Relaxed structures from a DFT study of TiCl4 adsorbed on Ge(110), with one H on each top Ge atom

They can include metastable forms and reference structures, such as a clean host or a free molecule. Learned potentials proposed many of the starting structures, and made any amorphous part.

A slab (Cl4Ge60H24Ti), relaxed in r2SCAN+rVV10 with the first 24 atoms held:
89
Lattice="11.9997 0 0 0 11.3135 0 0 0 31" pbc="T T F"
H 2 0.518 5
H 6 0.518 5
H 10 0.518 5
H 0 3.724 5
H 4 3.724 5
H 8 3.724 5
H 2 6.175 5
H 6 6.175 5
H 10 6.175 5
H 0 9.381 5
H 4 9.381 5
H 8 9.381 5
Ge 2 1.414 6.253
Ge 6 1.414 6.253
Ge 10 1.414 6.253
Ge 0 2.828 6.253
Ge 4 2.828 6.253
Ge 8 2.828 6.253
Ge 2 7.071 6.253
Ge 6 7.071 6.253
Ge 10 7.071 6.253
Ge 0 8.485 6.253
Ge 4 8.485 6.253
Ge 8 8.485 6.253
Ge 2 0 8.232
Ge 6 0 8.232
Ge 10 0 8.234
Ge -0.001 4.243 8.233
Ge 4 4.243 8.235
Ge 8 4.243 8.233
Ge 2 5.654 8.233
Ge 6 5.654 8.233
Ge 10 5.655 8.232
Ge 0 9.9 8.234
Ge 4 9.902 8.229
Ge 8 9.899 8.234
Ge 1.999 1.416 10.223
Ge 6 1.416 10.223
Ge 10 1.415 10.227
Ge 0 2.832 10.227
Ge 4 2.832 10.231
Ge 8 2.832 10.227
Ge 2.001 7.067 10.226
Ge 5.999 7.067 10.226
Ge 10 7.068 10.225
Ge 0 8.483 10.225
Ge 4 8.482 10.214
Ge 7.999 8.483 10.225
Ge 0.001 4.246 12.222
Ge 3.999 4.237 12.236
Ge 7.998 4.246 12.221
Ge 2.003 5.66 12.227
Ge 5.996 5.659 12.226
Ge 9.999 5.658 12.221
Ge 0 9.897 12.217
Ge 4 9.901 12.199
Ge 8 9.897 12.218
Ge 1.998 11.311 12.211
Ge 6.001 11.312 12.211
Ge 9.999 11.311 12.219
Ge 1.993 1.416 14.189
Ge 6.006 1.417 14.189
Ge 9.999 1.429 14.191
Ge 0.001 2.811 14.189
Ge 4 2.793 14.207
Ge 7.999 2.811 14.189
Ge 2 7.095 14.201
Ge 5.999 7.094 14.2
Ge 9.999 7.088 14.194
Ge 4 8.48 14.172
Ge 8.002 8.475 14.197
Ge 11.996 8.476 14.196
H 1.967 0.504 15.429
H 6.032 0.504 15.429
H 9.999 0.534 15.445
H 0.005 3.704 15.445
H 7.994 3.704 15.445
H 2.012 6.191 15.447
H 5.987 6.189 15.447
H 9.999 6.19 15.446
H 3.999 9.426 15.392
H 8.009 9.379 15.444
H 11.987 9.381 15.442
H 4 3.686 15.463
Cl 4.004 0.314 17.721
Cl 5.771 8.517 17.802
Cl 2.177 8.551 17.782
Ti 3.98 9.576 18.445
Cl 3.968 9.623 20.616

A slab (Cl4Ge60H24Ti), relaxed in r2SCAN+rVV10 with the first 24 atoms held:
89
Lattice="11.9997 0 0 0 11.3135 0 0 0 31" pbc="T T F"
H 2 0.518 5
H 6 0.518 5
H 10 0.518 5
H 0 3.724 5
H 4 3.724 5
H 8 3.724 5
H 2 6.175 5
H 6 6.175 5
H 10 6.175 5
H 0 9.381 5
H 4 9.381 5
H 8 9.381 5
Ge 2 1.414 6.253
Ge 6 1.414 6.253
Ge 10 1.414 6.253
Ge 0 2.828 6.253
Ge 4 2.828 6.253
Ge 8 2.828 6.253
Ge 2 7.071 6.253
Ge 6 7.071 6.253
Ge 10 7.071 6.253
Ge 0 8.485 6.253
Ge 4 8.485 6.253
Ge 8 8.485 6.253
Ge 2 0 8.232
Ge 6 0 8.232
Ge 10 0 8.234
Ge -0.001 4.243 8.233
Ge 4 4.242 8.235
Ge 8.001 4.243 8.232
Ge 2 5.654 8.232
Ge 6 5.654 8.232
Ge 10 5.655 8.232
Ge 0 9.899 8.234
Ge 4 9.902 8.229
Ge 8 9.899 8.234
Ge 2 1.415 10.223
Ge 6.001 1.415 10.223
Ge 10 1.414 10.227
Ge 0 2.831 10.226
Ge 4 2.831 10.231
Ge 8 2.831 10.226
Ge 2.001 7.066 10.226
Ge 5.999 7.067 10.226
Ge 10 7.068 10.225
Ge 0 8.483 10.225
Ge 4 8.482 10.214
Ge 8 8.483 10.225
Ge 0.002 4.245 12.221
Ge 4 4.236 12.235
Ge 7.999 4.245 12.221
Ge 2.003 5.659 12.225
Ge 5.997 5.658 12.225
Ge 10 5.658 12.221
Ge 0 9.896 12.217
Ge 4 9.9 12.199
Ge 8 9.896 12.217
Ge 1.999 11.311 12.211
Ge 6.002 11.311 12.211
Ge 10 11.311 12.219
Ge 1.993 1.416 14.189
Ge 6.007 1.416 14.189
Ge 10 1.429 14.191
Ge 0.001 2.811 14.189
Ge 4 2.793 14.206
Ge 7.999 2.811 14.189
Ge 2 7.093 14.2
Ge 6 7.093 14.199
Ge 10 7.087 14.194
Ge 4 8.478 14.172
Ge 8.002 8.474 14.196
Ge 11.998 8.475 14.196
H 1.967 0.505 15.43
H 6.033 0.504 15.429
H 10 0.534 15.445
H 0.006 3.704 15.444
H 7.995 3.704 15.444
H 2.012 6.187 15.444
H 5.988 6.186 15.444
H 10 6.19 15.447
H 4.001 9.421 15.393
H 8.01 9.379 15.442
H 11.99 9.379 15.442
H 4 3.685 15.463
Cl 4.003 0.301 17.721
Cl 2.202 8.524 17.79
Cl 5.799 8.522 17.789
Ti 4.001 9.563 18.442
Cl 4.002 9.611 20.613

A slab (Cl4Ge60H24Ti), relaxed in r2SCAN+rVV10 with the first 24 atoms held:
89
Lattice="11.9997 0 0 0 11.3135 0 0 0 31" pbc="T T F"
H 2 0.518 5
H 6 0.518 5
H 10 0.518 5
H 0 3.724 5
H 4 3.724 5
H 8 3.724 5
H 2 6.175 5
H 6 6.175 5
H 10 6.175 5
H 0 9.381 5
H 4 9.381 5
H 8 9.381 5
Ge 2 1.414 6.253
Ge 6 1.414 6.253
Ge 10 1.414 6.253
Ge 0 2.828 6.253
Ge 4 2.828 6.253
Ge 8 2.828 6.253
Ge 2 7.071 6.253
Ge 6 7.071 6.253
Ge 10 7.071 6.253
Ge 0 8.485 6.253
Ge 4 8.485 6.253
Ge 8 8.485 6.253
Ge 10 -0.001 8.233
Ge 0 4.243 8.233
Ge 3.999 4.244 8.232
Ge 8 4.244 8.232
Ge 1.999 5.656 8.233
Ge 6 5.656 8.233
Ge 10 5.656 8.233
Ge 0 9.899 8.234
Ge 3.999 9.899 8.233
Ge 8 9.899 8.233
Ge 1.999 11.312 8.233
Ge 6 11.311 8.229
Ge 1.999 1.414 10.225
Ge 6 1.416 10.214
Ge 10 1.414 10.225
Ge -0.001 2.83 10.227
Ge 3.999 2.83 10.224
Ge 8 2.83 10.224
Ge 2 7.068 10.227
Ge 6 7.068 10.227
Ge 9.999 7.068 10.227
Ge -0.001 8.484 10.226
Ge 4 8.484 10.226
Ge 7.999 8.484 10.226
Ge 1.999 0 12.217
Ge 5.999 0.003 12.202
Ge 10 0 12.218
Ge -0.001 4.243 12.223
Ge 4 4.239 12.221
Ge 7.999 4.238 12.222
Ge 2.001 5.655 12.222
Ge 5.999 5.654 12.222
Ge 9.997 5.655 12.222
Ge -0.001 9.899 12.219
Ge 4 9.902 12.217
Ge 7.998 9.902 12.217
Ge 1.997 1.424 14.193
Ge 5.998 1.424 14.177
Ge 10.001 1.424 14.194
Ge -0.001 2.811 14.194
Ge 3.997 2.807 14.195
Ge 8 2.807 14.196
Ge 2.002 7.089 14.192
Ge 5.999 7.089 14.191
Ge 9.997 7.089 14.193
Ge -0.001 8.47 14.192
Ge 4.001 8.476 14.192
Ge 7.997 8.476 14.192
H 1.992 0.521 15.442
H 5.997 0.486 15.397
H 10.006 0.521 15.443
H -0.001 3.706 15.448
H 3.995 3.712 15.441
H 8.001 3.711 15.443
H 2.005 6.194 15.447
H 5.999 6.193 15.444
H 9.993 6.194 15.447
H -0.001 9.367 15.445
H 4.002 9.374 15.445
H 7.996 9.374 15.445
Cl 4.196 1.213 17.834
Cl 7.762 1.196 17.84
Cl 5.994 4.263 17.84
Ti 5.983 2.216 18.565
Cl 5.979 2.212 20.736
